Relaxed crystal structures

NaBaVO4 (P3m1), relaxed in r2SCAN+U:
{"group": "P3m1", "cell": {"a": 5.772, "c": 7.441}, "sites": [["Ba", "1a", 0, 0, 0], ["Na", "1a", 0, 0, 0.5133], ["Ba", "1c", "2/3", "1/3", 0.3676], ["Na", "1b", "1/3", "2/3", 0.6924], ["V", "1b", "1/3", "2/3", 0.2183], ["V", "1c", "2/3", "1/3", 0.7989], ["O", "1b", "1/3", "2/3", 0.9915], ["O", "1c", "2/3", "1/3", 0.028], ["O", "3d", 0.1732, 0.8268, 0.3016], ["O", "3d", 0.8246, 0.1754, 0.7109]]}

Na4Ba3V4O15 (R-3m), relaxed in r2SCAN+U:
{"group": "R-3m", "cell": {"a": 5.808, "c": 44.731}, "sites": [["Ba", "3a", 0, 0, 0], ["Ba", "6c", 0, 0, 0.77], ["Na", "6c", 0, 0, 0.3864], ["Na", "6c", 0, 0, 0.0801], ["V", "6c", 0, 0, 0.7002], ["V", "6c", 0, 0, 0.46], ["O", "6c", 0, 0, 0.6626], ["O", "3b", 0, 0, 0.5], ["O", "18h", 0.8228, 0.1772, 0.0491], ["O", "18h", 0.1783, 0.8217, 0.1127]]}

K4Ba3V4O15 (R-3m), relaxed in r2SCAN+U:
{"group": "R-3m", "cell": {"a": 6.038, "c": 48.992}, "sites": [["Ba", "3a", 0, 0, 0], ["K", "6c", 0, 0, 0.7931], ["K", "6c", 0, 0, 0.3844], ["Ba", "6c", 0, 0, 0.0819], ["V", "6c", 0, 0, 0.6999], ["V", "6c", 0, 0, 0.4634], ["O", "6c", 0, 0, 0.6658], ["O", "3b", 0, 0, 0.5], ["O", "18h", 0.823, 0.177, 0.0448], ["O", "18h", 0.1822, 0.8178, 0.1184]]}

K4Ba3V4O15 (R-3m), relaxed in r2SCAN+U:
{"group": "R-3m", "cell": {"a": 6.052, "c": 47.21}, "sites": [["Ba", "3a", 0, 0, 0], ["K", "6c", 0, 0, 0.7863], ["Ba", "6c", 0, 0, 0.3909], ["K", "6c", 0, 0, 0.0826], ["V", "6c", 0, 0, 0.6981], ["V", "6c", 0, 0, 0.462], ["O", "6c", 0, 0, 0.6621], ["O", "3b", 0, 0, 0.5], ["O", "18h", 0.8207, 0.1793, 0.0438], ["O", "18h", 0.1866, 0.8134, 0.1145]]}

V5O12 (Imm2), relaxed in r2SCAN+U:
{"group": "Imm2", "cell": {"a": 8.064, "b": 12.465, "c": 3.916}, "sites": [["V", "2a", 0, 0, 0.04], ["O", "2a", 0, 0, 0.5273], ["V", "4c", 0.2838, 0, 0.5829], ["O", "4c", 0.2438, 0, 0.0154], ["V", "4d", 0, 0.1833, 0.5428], ["O", "4d", 0, 0.1473, 0.0127], ["O", "4d", 0, 0.3087, 0.5218], ["O", "8e", 0.2192, 0.1356, 0.5164], ["O", "2b", 0.5, 0, 0.544]]}

Tl4Ba3V4O15 (R-3m), relaxed in r2SCAN+U:
{"group": "R-3m", "cell": {"a": 5.872, "c": 44.193}, "sites": [["Ba", "3a", 0, 0, 0], ["Ba", "6c", 0, 0, 0.7287], ["Tl", "6c", 0, 0, 0.0934], ["Tl", "6c", 0, 0, 0.819], ["V", "6c", 0, 0, 0.3681], ["V", "6c", 0, 0, 0.4591], ["O", "6c", 0, 0, 0.3296], ["O", "3b", 0, 0, 0.5], ["O", "18h", 0.1742, 0.8258, 0.0478], ["O", "18h", 0.4909, 0.5091, 0.1136]]}

BaAgVO4 (P-3m1), relaxed in r2SCAN+U:
{"group": "P-3m1", "cell": {"a": 5.813, "c": 7.548}, "sites": [["Ag", "1a", 0, 0, 0], ["Ag", "1b", 0, 0, 0.5], ["Ba", "2d", "1/3", "2/3", 0.6563], ["V", "2d", "1/3", "2/3", 0.1989], ["O", "2d", "1/3", "2/3", 0.9767], ["O", "6i", 0.1758, 0.8242, 0.2886]]}

NaBaVO4 (P-3m1), relaxed in r2SCAN+U:
{"group": "P-3m1", "cell": {"a": 5.844, "c": 7.467}, "sites": [["Na", "1a", 0, 0, 0], ["Na", "1b", 0, 0, 0.5], ["Ba", "2d", "1/3", "2/3", 0.6579], ["V", "2d", "1/3", "2/3", 0.2119], ["O", "2d", "1/3", "2/3", 0.9865], ["O", "6i", 0.1772, 0.8228, 0.3024]]}
